Relaxed crystal structures

CaRuCdH6 (F-43m), relaxed in r2SCAN:
{"group": "F-43m", "cell": {"a": 6.99}, "sites": [["Ru", "4a", 0, 0, 0], ["Ca", "4c", 0.25, 0.25, 0.25], ["Cd", "4d", 0.75, 0.75, 0.75], ["H", "24f", 0.2414, 0, 0]]}

Li2SrCaH6 (Fm-3m), relaxed in r2SCAN:
{"group": "Fm-3m", "cell": {"a": 7.414}, "sites": [["Ca", "4a", 0, 0, 0], ["Sr", "4b", 0.5, 0.5, 0.5], ["Li", "8c", 0.25, 0.25, 0.25], ["H", "24d", 0, 0.25, 0.25]]}

Li2BaCaH6 (I-42m), relaxed in r2SCAN:
{"group": "I-42m", "cell": {"a": 5.424, "c": 7.756}, "sites": [["Li", "4d", 0, 0.5, 0.25], ["Ba", "2a", 0, 0, 0], ["Ca", "2b", 0, 0, 0.5], ["H", "4c", 0, 0.5, 0], ["H", "8i", 0.2147, 0.2147, 0.2719]]}

Li2BaCaH6 (Cm), relaxed in PBEsol:
{"group": "Cm", "cell": {"a": 7.57, "b": 7.565, "c": 5.364, "beta": 134.9}, "sites": [["Ca", "2a", 0.99, 0, 0], ["Ba", "2a", 0.4952, 0, 0.0002], ["Li", "4b", 0.4953, 0.25, 0.5002], ["H", "2a", 0.4474, 0, 0.4567], ["H", "2a", 0.0053, 0, 0.4816], ["H", "4b", 0.2612, 0.2728, 0.5312], ["H", "4b", 0.253, 0.2604, 0.0002]]}

CaRuZnH6 (F-43m), relaxed in PBEsol:
{"group": "F-43m", "cell": {"a": 6.734}, "sites": [["Ru", "4a", 0, 0, 0], ["Ca", "4c", 0.25, 0.25, 0.25], ["Zn", "4d", 0.75, 0.75, 0.75], ["H", "24f", 0.2503, 0, 0]]}

CaIrInH6 (F-43m), relaxed in PBEsol:
{"group": "F-43m", "cell": {"a": 7.42}, "sites": [["Ir", "4a", 0, 0, 0], ["Ca", "4c", 0.25, 0.25, 0.25], ["In", "4d", 0.75, 0.75, 0.75], ["H", "24f", 0.2276, 0, 0]]}

Li2BaCaH6 (P4/mmm), relaxed in r2SCAN:
{"group": "P4/mmm", "cell": {"a": 5.432, "c": 3.782}, "sites": [["Li", "2e", 0, 0.5, 0.5], ["Ba", "1a", 0, 0, 0], ["Ca", "1c", 0.5, 0.5, 0], ["H", "2f", 0, 0.5, 0], ["H", "4k", 0.2627, 0.2627, 0.5]]}

Li2BaCaH6 (P4/mmm), relaxed in PBEsol:
{"group": "P4/mmm", "cell": {"a": 3.759, "c": 7.573}, "sites": [["Ca", "1a", 0, 0, 0], ["Ba", "1b", 0, 0, 0.5], ["Li", "2h", 0.5, 0.5, 0.2319], ["H", "1c", 0.5, 0.5, 0], ["H", "1d", 0.5, 0.5, 0.5], ["H", "4i", 0, 0.5, 0.2303]]}

Li2BaCaH6 (R3), relaxed in r2SCAN:
{"group": "R3", "cell": {"a": 5.451, "c": 13.332}, "sites": [["Ca", "3a", 0, 0, 0.011], ["Ba", "3a", 0, 0, 0.5009], ["Li", "3a", 0, 0, 0.2506], ["Li", "3a", 0, 0, 0.7501], ["H", "9b", 0.4411, -0.0011, 0], ["H", "9b", 0.5182, 0.0089, 0.4953]]}

NaCaAlH6 (F-43m), relaxed in PBEsol:
{"group": "F-43m", "cell": {"a": 7.07}, "sites": [["Al", "4a", 0, 0, 0], ["Ca", "4c", 0.25, 0.25, 0.25], ["Na", "4d", 0.75, 0.75, 0.75], ["H", "24f", 0.246, 0, 0]]}

Li2BaCaH6 (Cm), relaxed in r2SCAN:
{"group": "Cm", "cell": {"a": 7.709, "b": 7.688, "c": 5.473, "beta": 134.99}, "sites": [["Ca", "2a", 0.99, 0, 0], ["Ba", "2a", 0.5023, 0, -0.0007], ["Li", "4b", 0.5029, 0.2503, 0.4992], ["H", "2a", 0.4321, 0, 0.4354], ["H", "2a", 0.0216, 0, 0.476], ["H", "4b", 0.2755, 0.2843, 0.542], ["H", "4b", 0.2662, 0.2688, -0.001]]}
